Relaxed surfaces of MgHfO3 (R-3)

Miller indices refer to the conventional cell with roughly a = 5.3 Å, c = 14.3 Å. A slab's termination, or an adsorbate's site, needn't be the most stable one. Unless it was free, the lattice is the bulk crystal's, which may come from another functional.

A (0001) slab with F added as an adsorbate (1 F, 12 Hf, 12 Mg and 36 O atoms, net moment 1 μB), relaxed in r2SCAN with the first 30 atoms held:
61
Lattice="0 9.185 0 -7.9544 4.5925 0 0 0 23.7997" pbc="T T F"
Mg 0 0 6.851
Mg -2.651 4.592 6.851
Mg -5.303 9.185 6.851
O -1.007 1.573 7.144
O -3.51 2.934 7.144
O -6.088 4.678 7.144
O -0.785 4.678 7.144
O -3.659 6.166 7.144
O -6.162 7.526 7.144
O -0.859 7.526 7.144
O -3.437 9.271 7.144
O -6.31 10.758 7.144
Hf -5.303 3.062 8.007
Hf 0 3.062 8.007
Hf -2.651 7.654 8.007
Hf -2.651 1.531 8.496
Hf -5.303 6.123 8.496
Hf 0 6.123 8.496
O -1.622 3.04 9.431
O -4.511 4.477 9.431
O -7.125 6.26 9.431
O -1.822 6.26 9.431
O -4.274 7.632 9.431
O -7.162 9.07 9.431
O -1.859 9.07 9.431
O -4.473 10.853 9.431
O -6.925 12.225 9.431
Mg 0 0 10.362
Mg -2.651 4.592 10.362
Mg -5.303 9.185 10.362
Mg 0 3.041 10.946
Mg -2.621 7.653 10.949
Mg -5.324 12.219 10.958
O -6.344 4.623 11.805
O -3.445 5.956 11.845
O -6.071 7.757 11.816
O -6.122 10.521 11.849
O -0.835 1.37 11.881
O -3.472 3.169 11.918
O -1.027 4.597 11.869
O -0.758 7.744 11.872
O -3.655 9.201 11.881
Hf -5.291 6.126 12.696
Hf -7.898 10.712 12.824
Hf -2.628 10.667 12.889
Hf -7.892 4.557 13.298
Hf -2.555 4.575 13.277
Hf -5.275 9.159 13.299
O -4.506 4.498 13.953
O -6.882 6.068 14.11
O -4.473 7.492 14.103
O -7.082 9.256 14.142
O -7.101 12.117 14.115
O -1.805 2.965 14.162
O -1.642 6.072 14.177
O -1.741 9.278 14.178
O -4.29 10.624 14.174
Mg -7.902 7.602 14.577
Mg -2.631 7.643 14.561
Mg -5.308 12.131 14.955
F -5.053 3.539 16.638

A (0001) slab with F added as an adsorbate (1 F, 12 Hf, 12 Mg and 36 O atoms, net moment 1 μB), relaxed in r2SCAN with the first 30 atoms held:
61
Lattice="0 9.185 0 -7.9544 4.5925 0 0 0 23.7997" pbc="T T F"
Mg 0 0 6.851
Mg -2.651 4.592 6.851
Mg -5.303 9.185 6.851
O -1.007 1.573 7.144
O -3.51 2.934 7.144
O -6.088 4.678 7.144
O -0.785 4.678 7.144
O -3.659 6.166 7.144
O -6.162 7.526 7.144
O -0.859 7.526 7.144
O -3.437 9.271 7.144
O -6.31 10.758 7.144
Hf -5.303 3.062 8.007
Hf 0 3.062 8.007
Hf -2.651 7.654 8.007
Hf -2.651 1.531 8.496
Hf -5.303 6.123 8.496
Hf 0 6.123 8.496
O -1.622 3.04 9.431
O -4.511 4.477 9.431
O -7.125 6.26 9.431
O -1.822 6.26 9.431
O -4.274 7.632 9.431
O -7.162 9.07 9.431
O -1.859 9.07 9.431
O -4.473 10.853 9.431
O -6.925 12.225 9.431
Mg 0 0 10.362
Mg -2.651 4.592 10.362
Mg -5.303 9.185 10.362
Mg -2.607 7.688 10.934
Mg -5.337 12.206 10.938
Mg -0.042 3.049 10.965
O -0.902 1.351 11.834
O -3.376 5.983 11.788
O -6.087 7.745 11.779
O -3.751 9.181 11.836
O -3.473 3.17 11.866
O -6.348 4.581 11.861
O -1.029 4.62 11.893
O -0.782 7.809 11.938
O -6.175 10.55 11.907
Hf -5.185 6.069 12.602
Hf -2.725 10.661 12.775
Hf -0.02 6.157 12.867
Hf -2.613 4.537 13.294
Hf -5.394 9.108 13.325
Hf -0.026 0.095 13.379
O -6.994 6.513 13.593
O -4.491 4.731 14.054
O -4.518 7.49 14.075
O -1.88 9.261 14.075
O -4.362 10.61 14.142
O -1.92 2.929 14.174
O -1.669 6.044 14.2
O -7.16 9.272 14.224
O -7.182 12.222 14.175
Mg -5.305 12.231 14.405
Mg -2.682 7.612 14.473
Mg -0.096 3.01 14.791
F -7.798 5.771 15.488

A (0001) slab (12 Hf, 12 Mg and 36 O atoms), relaxed in r2SCAN with the first 30 atoms held:
60
Lattice="0 9.185 0 -7.9544 4.5925 0 0 0 23.7997" pbc="T T F"
Mg 0 0 6.851
Mg -2.651 4.592 6.851
Mg -5.303 9.185 6.851
O -1.007 1.573 7.144
O -3.51 2.934 7.144
O -6.088 4.678 7.144
O -0.785 4.678 7.144
O -3.659 6.166 7.144
O -6.162 7.526 7.144
O -0.859 7.526 7.144
O -3.437 9.271 7.144
O -6.31 10.758 7.144
Hf -5.303 3.062 8.007
Hf 0 3.062 8.007
Hf -2.651 7.654 8.007
Hf -2.651 1.531 8.496
Hf -5.303 6.123 8.496
Hf 0 6.123 8.496
O -1.622 3.04 9.431
O -4.511 4.477 9.431
O -7.125 6.26 9.431
O -1.822 6.26 9.431
O -4.274 7.632 9.431
O -7.162 9.07 9.431
O -1.859 9.07 9.431
O -4.473 10.853 9.431
O -6.925 12.225 9.431
Mg 0 0 10.362
Mg -2.651 4.592 10.362
Mg -5.303 9.185 10.362
Mg -5.303 3.064 10.94
Mg 0 3.062 10.937
Mg -2.652 7.655 10.938
O -0.829 1.396 11.867
O -3.444 3.18 11.866
O -6.331 4.617 11.869
O -1.03 4.616 11.869
O -3.482 5.989 11.869
O -6.096 7.772 11.869
O -0.793 7.772 11.868
O -3.681 9.209 11.868
O -6.134 10.582 11.868
Hf -2.651 1.534 12.801
Hf -5.304 6.128 12.804
Hf -0.001 6.126 12.803
Hf -0.001 0.002 13.293
Hf -2.653 4.596 13.293
Hf -5.303 9.19 13.293
O -1.867 2.979 14.154
O -4.445 4.724 14.157
O -6.949 6.084 14.155
O -1.645 6.083 14.156
O -4.519 7.573 14.157
O -7.096 9.317 14.155
O -1.793 9.317 14.155
O -4.296 10.678 14.155
O -7.17 12.164 14.157
Mg -0.001 3.065 14.45
Mg -2.652 7.657 14.449
Mg -5.304 3.066 14.453
